Relaxed crystal structures

Co(HCO2)2·2H2O (P21/c), relaxed in r2SCAN+U:
{"group": "P2_1/c", "cell": {"a": 8.667, "b": 7.056, "c": 9.324, "beta": 97.5}, "sites": [["Co", "2a", 0, 0, 0], ["Co", "2d", 0.5, 0, 0.5], ["H", "4e", 0.0329, 0.1567, 0.2742], ["H", "4e", 0.173, 0.0303, 0.6166], ["H", "4e", 0.1989, 0.0991, 0.2355], ["H", "4e", 0.2638, 0.6085, 0.4499], ["H", "4e", 0.2874, 0.1091, 0.9865], ["H", "4e", 0.4174, 0.7287, 0.7365], ["C", "4e", 0.1747, 0.6109, 0.067], ["C", "4e", 0.4691, 0.2129, 0.2192], ["O", "4e", 0.0639, 0.7209, 0.0821], ["O", "4e", 0.0905, 0.1193, 0.1946], ["O", "4e", 0.2202, 0.0185, 0.928], ["O", "4e", 0.288, 0.652, 0.9998], ["O", "4e", 0.4039, 0.0981, 0.2947], ["O", "4e", 0.4108, 0.2338, 0.5948]]}

Ca5Co3Si4O16 (P-1), relaxed in r2SCAN:
{"group": "P-1", "cell": {"a": 4.88, "b": 6.466, "c": 11.154, "alpha": 88.89, "beta": 89.05, "gamma": 89.31}, "sites": [["Ca", "1a", 0, 0, 0], ["Ca", "2i", 0.0208, 0.7426, 0.719], ["Ca", "2i", 0.4822, 0.7531, 0.2273], ["Co", "1c", 0, 0.5, 0], ["Co", "1f", 0.5, 0, 0.5], ["Co", "1h", 0.5, 0.5, 0.5], ["Si", "2i", 0.0871, 0.2482, 0.5801], ["Si", "2i", 0.4198, 0.2693, 0.0897], ["O", "2i", 0.2187, 0.4484, 0.6455], ["O", "2i", 0.2173, 0.0448, 0.6491], ["O", "2i", 0.2468, 0.7498, 0.4247], ["O", "2i", 0.2481, 0.2493, 0.4485], ["O", "2i", 0.2477, 0.7288, 0.9118], ["O", "2i", 0.2696, 0.4668, 0.1543], ["O", "2i", 0.2863, 0.269, 0.9546], ["O", "2i", 0.298, 0.062, 0.1581]]}

Cu9Co3B8O24 (P1), relaxed in r2SCAN+U:
{"group": "P1", "cell": {"a": 3.248, "b": 14.813, "c": 9.205, "alpha": 90.35, "beta": 95.19, "gamma": 89.64}, "sites": [["Cu", "1a", 0.1647, 0.2414, 0.1227], ["Cu", "1a", 0.868, 0.7435, 0.3732], ["Cu", "1a", 0.8735, 0.7608, 0.8724], ["Cu", "1a", 0.236, 0.26, 0.6135], ["Cu", "1a", 0.2469, 0.047, 0.6303], ["Cu", "1a", 0.8548, 0.5444, 0.8568], ["Cu", "1a", 0.8529, 0.9578, 0.3567], ["Cu", "1a", 0.2137, 0.4575, 0.1339], ["Co", "1a", 0.3515, 0.6397, 0.6214], ["Cu", "1a", 0.7265, 0.138, 0.8696], ["Co", "1a", 0.7165, 0.3656, 0.369], ["Co", "1a", 0.3497, 0.8651, 0.1197], ["B", "1a", 0.3422, 0.6534, 0.0915], ["B", "1a", 0.7254, 0.1536, 0.398], ["B", "1a", 0.7263, 0.3477, 0.8968], ["B", "1a", 0.3515, 0.8505, 0.5909], ["B", "1a", 0.3666, 0.0809, 0.1615], ["B", "1a", 0.6627, 0.5829, 0.3328], ["B", "1a", 0.683, 0.923, 0.8319], ["B", "1a", 0.4073, 0.4217, 0.657], ["O", "1a", 0.2502, 0.1584, 0.7326], ["O", "1a", 0.8762, 0.6567, 0.7582], ["O", "1a", 0.874, 0.8453, 0.2568], ["O", "1a", 0.1892, 0.346, 0.234], ["O", "1a", 0.1473, 0.1171, 0.0429], ["O", "1a", 0.8382, 0.6195, 0.4598], ["O", "1a", 0.8488, 0.8855, 0.959], ["O", "1a", 0.2345, 0.3856, 0.5293], ["O", "1a", 0.2026, 0.5739, 0.0344], ["O", "1a", 0.8655, 0.0745, 0.457], ["O", "1a", 0.867, 0.4266, 0.9564], ["O", "1a", 0.2175, 0.9298, 0.5321], ["O", "1a", 0.305, 0.7342, 0.0238], ["O", "1a", 0.7845, 0.2348, 0.4642], ["O", "1a", 0.7542, 0.2661, 0.9625], ["O", "1a", 0.3015, 0.769, 0.5256], ["O", "1a", 0.4526, 0.5075, 0.6981], ["O", "1a", 0.6373, 0.0094, 0.7936], ["O", "1a", 0.6059, 0.4966, 0.2954], ["O", "1a", 0.4482, 0.9951, 0.1975], ["O", "1a", 0.5028, 0.1531, 0.2593], ["O", "1a", 0.5411, 0.6544, 0.2339], ["O", "1a", 0.5582, 0.8511, 0.7325], ["O", "1a", 0.5391, 0.3491, 0.7528]]}

Cu2CoB2O6 (P21/c), relaxed in r2SCANh:
{"group": "P2_1/c", "cell": {"a": 3.224, "b": 14.825, "c": 9.088, "beta": 93.53}, "sites": [["Cu", "4e", 0.167, 0.2414, 0.1219], ["Cu", "4e", 0.185, 0.0435, 0.6378], ["Co", "4e", 0.3202, 0.6364, 0.6263], ["B", "4e", 0.3106, 0.6521, 0.0959], ["B", "4e", 0.3666, 0.0805, 0.1637], ["O", "4e", 0.1635, 0.1559, 0.7383], ["O", "4e", 0.1908, 0.1169, 0.0372], ["O", "4e", 0.1776, 0.5729, 0.0369], ["O", "4e", 0.2679, 0.733, 0.0291], ["O", "4e", 0.4183, 0.5054, 0.7024], ["O", "4e", 0.4921, 0.1523, 0.2618]]}
